Relaxed structures: Pm-3m SrTiO3(100) on I41/amd In2S3(001)

4 cells of SrTiO3(100) on 1 of In2S3(001), with [001] along [010]; the film is strained by −2.1% and −2.1% in the plane and +1.5% along its normal. The learned potential PET-MAD placed the film on the substrate, for up to three pairs of terminations. DFT then relaxed up to 6 Å on each side of the interface, with the rest of the substrate held and the rest of the film rigid, and the same atoms of each slab alone.

The interface (24 In, 60 O, 36 S, 20 Sr and 20 Ti atoms), relaxed in r2SCAN+rVV10:
160
Lattice="7.6427 0 0 0 7.6427 0 0 0 56" pbc="T T F"
S 2.119 3.824 6.819
S 5.523 3.818 6.822
S 5.576 0 7.259
S 2.061 7.64 7.258
In 3.817 1.911 7.385
In 3.82 5.731 7.382
In -0.001 3.821 8.151
In 1.831 0 9.797
In 5.814 0.002 9.797
S 0.002 1.899 9.803
S 7.642 5.744 9.801
S 3.823 1.803 9.909
S 3.821 5.841 9.908
In 3.821 3.821 11.288
S 1.841 0 12.356
S 5.802 0 12.356
In 0 1.763 12.489
In 0 5.88 12.489
S 1.741 3.821 12.632
S 5.902 3.821 12.632
S 0 2.08 15.11
S 0 5.562 15.11
In 2.058 3.821 15.252
In 5.584 3.821 15.252
S 3.821 1.98 15.385
S 3.821 5.662 15.385
In 0 0 16.454
In 3.821 1.911 17.932
S 1.961 3.821 17.902
S 5.682 3.821 17.902
In 3.821 5.732 17.932
S 1.961 0 17.961
S 5.682 0 17.961
In 0 3.821 19.41
S 3.821 1.841 20.478
S 3.821 5.802 20.478
In 2.058 0 20.611
In 5.584 0 20.611
S 0 1.741 20.754
S 0 5.902 20.754
S 1.741 0 23.232
S 5.902 0 23.232
In 0 2.058 23.374
In 0 5.584 23.374
S 1.841 3.821 23.507
S 5.802 3.821 23.507
In 3.821 0 24.622
S 7.642 2.014 26.043
In 1.959 3.821 26.03
In 5.683 3.821 26.03
S 0 5.628 26.043
S 3.821 1.978 26.145
S 3.82 5.664 26.145
In 7.641 -0.001 27.467
S 2.018 3.822 28.644
S 5.622 3.821 28.644
S 2.116 -0.001 28.734
S 5.524 0 28.735
In 3.82 1.988 28.969
In 3.82 5.655 28.968
O 3.82 1.93 31.198
O 3.819 5.712 31.202
O 7.635 1.906 31.516
Sr 1.866 3.82 31.542
Sr 5.777 3.82 31.54
O 7.636 5.736 31.515
Sr 1.859 0 31.582
Sr 5.755 0 31.585
O 3.732 0 33.306
O 3.908 3.821 33.316
Ti 7.636 5.729 33.35
O 5.706 1.826 33.411
Ti 3.815 1.915 33.419
Ti 7.636 1.912 33.351
O 1.927 2.002 33.401
O 1.927 5.64 33.402
Ti 3.815 5.727 33.415
O 5.706 5.816 33.41
O 0.08 0 33.493
O 7.55 3.821 33.481
O 3.813 1.909 35.345
O 3.814 5.733 35.346
O 7.639 1.913 35.426
Sr 1.856 3.821 35.407
Sr 5.762 3.822 35.407
O 7.639 5.729 35.426
Sr 1.869 7.641 35.411
Sr 5.773 7.641 35.408
O 3.815 0 37.359
O 7.637 0 37.359
O 1.905 1.911 37.359
Ti 3.815 1.911 37.359
O 5.726 1.911 37.359
Ti 7.637 1.911 37.359
O 3.815 3.821 37.359
O 7.637 3.821 37.359
O 1.905 5.732 37.359
Ti 3.815 5.732 37.359
O 5.726 5.732 37.359
Ti 7.637 5.732 37.359
Sr 1.905 0 39.34
Sr 5.726 0 39.34
O 3.815 1.911 39.34
O 7.637 1.911 39.34
Sr 1.905 3.821 39.34
Sr 5.726 3.821 39.34
O 3.815 5.732 39.34
O 7.637 5.732 39.34
O 3.815 0 41.321
O 7.637 0 41.321
O 1.905 1.911 41.321
Ti 3.815 1.911 41.321
O 5.726 1.911 41.321
Ti 7.637 1.911 41.321
O 3.815 3.821 41.321
O 7.637 3.821 41.321
O 1.905 5.732 41.321
Ti 3.815 5.732 41.321
O 5.726 5.732 41.321
Ti 7.637 5.732 41.321
Sr 1.905 0 43.301
Sr 5.726 0 43.301
O 3.815 1.911 43.301
O 7.637 1.911 43.301
Sr 1.905 3.821 43.301
Sr 5.726 3.821 43.301
O 3.815 5.732 43.301
O 7.637 5.732 43.301
Ti 3.807 1.907 45.248
Ti 7.628 1.907 45.248
Ti 3.807 5.728 45.248
Ti 7.628 5.728 45.248
O 0.003 0.002 45.269
O 3.824 0.002 45.269
O 1.909 1.914 45.269
O 5.73 1.914 45.269
O 0.003 3.823 45.269
O 3.824 3.823 45.269
O 1.909 5.736 45.269
O 5.73 5.736 45.269
O 3.818 1.91 47.24
O 7.64 1.91 47.24
O 3.818 5.732 47.24
O 7.64 5.732 47.24
Sr 1.902 3.82 47.331
Sr 5.723 3.82 47.331
Sr 1.902 7.641 47.331
Sr 5.723 7.641 47.331
Ti 3.809 1.912 49.1
Ti 7.63 1.912 49.1
Ti 3.809 5.733 49.1
Ti 7.63 5.733 49.1
O 1.913 1.909 49.205
O 5.735 1.909 49.205
O 0.005 3.82 49.21
O 3.826 3.82 49.21
O 1.913 5.73 49.205
O 5.735 5.73 49.205
O 0.005 7.641 49.21
O 3.826 7.641 49.21

The strained slab of Pm-3m SrTiO3(100) alone (60 O, 20 Sr and 20 Ti atoms), relaxed in r2SCAN+rVV10:
100
Lattice="7.6427 0 0 0 7.6427 0 0 0 32" pbc="T T F"
O 3.814 1.911 7.104
O 7.635 1.91 7.104
O 3.814 5.731 7.104
O 7.635 5.733 7.104
Sr 1.902 0 7.247
Sr 5.723 0.001 7.248
Sr 1.902 3.822 7.247
Sr 5.723 3.822 7.247
Ti 3.813 1.911 9.045
Ti 7.634 1.911 9.044
Ti 3.813 5.732 9.045
Ti 7.634 5.733 9.045
O 0.238 0 9.084
O 3.568 0 9.083
O 5.724 1.665 9.083
O 1.903 2.156 9.083
O 4.06 3.821 9.084
O 7.39 3.821 9.083
O 1.903 5.487 9.083
O 5.724 5.977 9.084
Sr 1.903 0.001 11.11
Sr 5.724 0 11.11
O 3.814 1.911 11.065
O 7.635 1.911 11.065
Sr 1.902 3.821 11.11
Sr 5.724 3.821 11.11
O 3.814 5.732 11.064
O 7.635 5.732 11.064
O 3.814 0 13.039
O 7.635 0 13.039
O 1.903 1.911 13.039
Ti 3.814 1.911 13.039
O 5.725 1.911 13.039
Ti 7.635 1.911 13.039
O 3.814 3.822 13.039
O 7.635 3.822 13.039
O 1.903 5.732 13.039
Ti 3.814 5.732 13.039
O 5.725 5.732 13.039
Ti 7.635 5.732 13.039
Sr 1.903 0 15.02
Sr 5.725 0 15.02
O 3.814 1.911 15.02
O 7.635 1.911 15.02
Sr 1.903 3.822 15.02
Sr 5.725 3.822 15.02
O 3.814 5.732 15.02
O 7.635 5.732 15.02
O 3.814 0 17
O 7.635 0 17
O 1.903 1.911 17
Ti 3.814 1.911 17
O 5.725 1.911 17
Ti 7.635 1.911 17
O 3.814 3.822 17
O 7.635 3.822 17
O 1.903 5.732 17
Ti 3.814 5.732 17
O 5.725 5.732 17
Ti 7.635 5.732 17
Sr 1.903 0 18.981
Sr 5.725 0 18.981
O 3.814 1.911 18.981
O 7.635 1.911 18.981
Sr 1.903 3.822 18.981
Sr 5.725 3.822 18.981
O 3.814 5.732 18.981
O 7.635 5.732 18.981
O 0.002 0.002 20.948
O 3.823 0.002 20.948
O 1.908 1.915 20.949
Ti 3.805 1.907 20.928
O 5.729 1.915 20.949
Ti 7.627 1.907 20.928
O 0.002 3.823 20.948
O 3.823 3.823 20.948
O 1.908 5.736 20.949
Ti 3.805 5.729 20.928
O 5.729 5.736 20.949
Ti 7.627 5.729 20.928
O 3.817 1.911 22.919
O 7.638 1.911 22.919
O 3.817 5.732 22.919
O 7.638 5.732 22.919
Sr 1.901 -0.001 23.011
Sr 5.722 -0.001 23.011
Sr 1.901 3.821 23.011
Sr 5.722 3.821 23.011
Ti 3.808 1.912 24.78
Ti 7.629 1.912 24.78
Ti 3.808 5.734 24.78
Ti 7.629 5.734 24.78
O 1.912 1.909 24.885
O 5.734 1.909 24.885
O 0.003 3.82 24.89
O 3.825 3.82 24.89
O 1.912 5.731 24.885
O 5.734 5.731 24.885
O 0.003 7.641 24.89
O 3.825 7.641 24.89

The interface (24 In, 60 O, 36 S, 20 Sr and 20 Ti atoms), relaxed in r2SCAN+rVV10:
160
Lattice="7.6427 0 0 0 7.6427 0 0 0 56" pbc="T T F"
S 2.119 3.824 6.886
S 5.523 3.818 6.889
S 5.576 0 7.325
S 2.061 7.64 7.324
In 3.82 5.731 7.448
In 3.817 1.911 7.451
In -0.001 3.821 8.217
In 1.831 0 9.863
In 5.814 0.002 9.863
S 0.002 1.899 9.869
S 7.642 5.744 9.867
S 3.823 1.803 9.975
S 3.821 5.841 9.974
In 3.821 3.821 11.354
S 1.841 0 12.423
S 5.802 0 12.423
In 0 1.763 12.555
In 0 5.88 12.555
S 1.741 3.821 12.698
S 5.902 3.821 12.698
S 0 2.08 15.176
S 0 5.562 15.176
In 2.058 3.821 15.319
In 5.584 3.821 15.319
S 3.821 1.98 15.451
S 3.821 5.662 15.451
In 0 0 16.52
S 1.961 0 18.028
S 5.682 0 18.028
In 3.821 1.911 17.998
S 1.961 3.821 17.968
S 5.682 3.821 17.968
In 3.821 5.732 17.998
In 0 3.821 19.476
S 3.821 1.841 20.545
S 3.821 5.802 20.545
In 2.058 0 20.677
In 5.584 0 20.677
S 0 1.741 20.82
S 0 5.902 20.82
S 1.741 0 23.298
S 5.902 0 23.298
In 0 2.058 23.441
In 0 5.584 23.441
S 1.841 3.821 23.573
S 5.802 3.821 23.573
In 3.821 0.141 24.663
S 3.821 5.67 26.049
S 0.001 1.976 26.128
In 1.931 3.77 26.104
In 5.709 3.766 26.104
S 7.642 5.633 26.127
S 3.819 2.002 26.271
In 0.007 7.616 27.634
In 3.827 5.807 28.612
S 2.042 3.973 28.739
S 5.603 3.964 28.735
S 5.503 0.118 28.838
S 2.15 0.114 28.851
In 3.818 2.237 29.586
O 2.279 2.066 31.206
O 5.377 2.069 31.219
O 3.826 4.207 31.288
Ti 5.679 0.129 31.383
Ti 1.811 0.152 31.379
O 0.005 0.401 31.409
O 7.642 3.728 31.443
Ti 1.833 4.025 31.388
Ti 5.744 4.031 31.393
O 3.836 7.564 31.377
O 1.708 5.886 31.462
O 5.944 5.884 31.457
Sr 3.792 5.883 33.246
O 1.909 0.231 33.323
O 5.727 0.221 33.328
Sr 3.802 2.065 33.277
Sr 7.616 2.069 33.336
O 1.933 3.91 33.307
O 5.693 3.918 33.309
Sr 7.622 5.906 33.319
Ti 1.898 0.166 35.302
Ti 5.71 0.165 35.303
O 3.809 0.386 35.313
O 1.67 2.073 35.329
O 5.945 2.074 35.329
O 3.808 3.756 35.316
Ti 1.899 3.977 35.306
Ti 5.708 3.978 35.309
O 7.629 4.204 35.282
O 2.118 5.89 35.265
O 5.497 5.89 35.268
O 7.631 7.58 35.305
O 1.897 0.161 37.275
O 5.718 0.161 37.275
Sr 3.807 2.071 37.275
Sr 7.629 2.071 37.275
O 1.897 3.982 37.275
O 5.718 3.982 37.275
Sr 3.807 5.893 37.275
Sr 7.629 5.893 37.275
Ti 1.897 0.161 39.255
O 3.807 0.161 39.255
Ti 5.718 0.161 39.255
O 7.629 0.161 39.255
O 1.897 2.071 39.255
O 5.718 2.071 39.255
Ti 1.897 3.982 39.255
O 3.807 3.982 39.255
Ti 5.718 3.982 39.255
O 7.629 3.982 39.255
O 1.897 5.893 39.255
O 5.718 5.893 39.255
O 1.897 0.161 41.236
O 5.718 0.161 41.236
Sr 3.807 2.071 41.236
Sr 7.629 2.071 41.236
O 1.897 3.982 41.236
O 5.718 3.982 41.236
Sr 3.807 5.893 41.236
Sr 7.629 5.893 41.236
Ti 1.897 0.161 43.217
O 3.807 0.161 43.217
Ti 5.718 0.161 43.217
O 7.629 0.161 43.217
O 1.897 2.071 43.217
O 5.718 2.071 43.217
Ti 1.897 3.982 43.217
O 3.807 3.982 43.217
Ti 5.718 3.982 43.217
O 7.629 3.982 43.217
O 1.897 5.893 43.217
O 5.718 5.893 43.217
Sr 3.809 2.072 45.145
Sr 7.631 2.072 45.145
Sr 3.809 5.893 45.145
Sr 7.631 5.893 45.145
O 1.896 0.16 45.178
O 5.718 0.16 45.178
O 1.896 3.981 45.178
O 5.718 3.981 45.178
Ti 1.899 0.161 47.208
O 3.807 0.158 47.167
Ti 5.72 0.161 47.208
O 7.629 0.158 47.167
O 1.896 2.07 47.167
O 5.717 2.07 47.167
Ti 1.899 3.983 47.208
O 3.807 3.98 47.167
Ti 5.72 3.983 47.208
O 7.629 3.98 47.167
O 1.896 5.891 47.167
O 5.717 5.891 47.167
Sr 3.81 2.073 48.961
Sr 7.632 2.073 48.961
Sr 3.81 5.894 48.961
Sr 7.632 5.894 48.961
O 1.895 0.159 49.14
O 5.717 0.159 49.14
O 1.895 3.98 49.14
O 5.717 3.98 49.14

The strained slab of Pm-3m SrTiO3(100) alone (60 O, 20 Sr and 20 Ti atoms), relaxed in r2SCAN+rVV10:
100
Lattice="7.6427 0 0 0 7.6427 0 0 0 32" pbc="T T F"
O 3.805 0.148 7.119
O 7.626 0.193 7.119
O 1.916 2.081 7.118
O 5.693 2.081 7.119
O 3.805 4.014 7.12
O 7.626 3.969 7.119
O 1.872 5.902 7.119
O 5.737 5.902 7.117
Ti 1.899 0.171 7.21
Ti 5.72 0.17 7.21
Ti 1.901 3.992 7.21
Ti 5.722 3.992 7.21
Sr 3.809 2.081 8.963
Sr 7.629 2.081 8.963
Sr 3.808 5.902 8.963
Sr 7.63 5.902 8.962
O 1.895 0.172 9.077
O 5.716 0.17 9.077
O 1.895 3.991 9.077
O 5.717 3.993 9.077
Ti 1.907 0.167 11.071
Ti 5.728 0.173 11.071
O 3.8 0.419 11.056
O 1.642 2.083 11.056
O 5.958 2.082 11.055
O 3.802 3.746 11.056
Ti 1.896 3.986 11.071
Ti 5.718 3.997 11.071
O 7.624 4.24 11.056
O 2.137 5.905 11.056
O 5.463 5.903 11.056
O 7.622 7.567 11.056
O 1.894 0.171 13.03
O 5.715 0.171 13.03
Sr 3.805 2.082 13.03
Sr 7.626 2.082 13.03
O 1.894 3.993 13.03
O 5.715 3.993 13.03
Sr 3.805 5.903 13.03
Sr 7.626 5.903 13.03
Ti 1.894 0.171 15.01
O 3.805 0.171 15.01
Ti 5.715 0.171 15.01
O 7.626 0.171 15.01
O 1.894 2.082 15.01
O 5.715 2.082 15.01
Ti 1.894 3.993 15.01
O 3.805 3.993 15.01
Ti 5.715 3.993 15.01
O 7.626 3.993 15.01
O 1.894 5.903 15.01
O 5.715 5.903 15.01
O 1.894 0.171 16.991
O 5.715 0.171 16.991
Sr 3.805 2.082 16.991
Sr 7.626 2.082 16.991
O 1.894 3.993 16.991
O 5.715 3.993 16.991
Sr 3.805 5.903 16.991
Sr 7.626 5.903 16.991
Ti 1.894 0.171 18.971
O 3.805 0.171 18.971
Ti 5.715 0.171 18.971
O 7.626 0.171 18.971
O 1.894 2.082 18.971
O 5.715 2.082 18.971
Ti 1.894 3.993 18.971
O 3.805 3.993 18.971
Ti 5.715 3.993 18.971
O 7.626 3.993 18.971
O 1.894 5.903 18.971
O 5.715 5.903 18.971
O 1.894 0.17 20.933
O 5.715 0.17 20.933
Sr 3.807 2.082 20.899
Sr 7.628 2.082 20.899
O 1.894 3.992 20.933
O 5.715 3.992 20.933
Sr 3.807 5.903 20.899
Sr 7.628 5.903 20.899
O 3.805 0.169 22.922
O 7.626 0.169 22.922
O 1.893 2.08 22.922
O 5.715 2.08 22.922
O 3.805 3.99 22.922
O 7.626 3.99 22.922
O 1.893 5.902 22.922
O 5.715 5.902 22.922
Ti 1.896 0.172 22.962
Ti 5.717 0.172 22.962
Ti 1.896 3.993 22.962
Ti 5.717 3.993 22.962
Sr 3.808 2.083 24.716
Sr 7.629 2.083 24.716
Sr 3.808 5.905 24.716
Sr 7.629 5.905 24.716
O 1.893 0.169 24.895
O 5.714 0.169 24.895
O 1.893 3.99 24.895
O 5.714 3.99 24.895
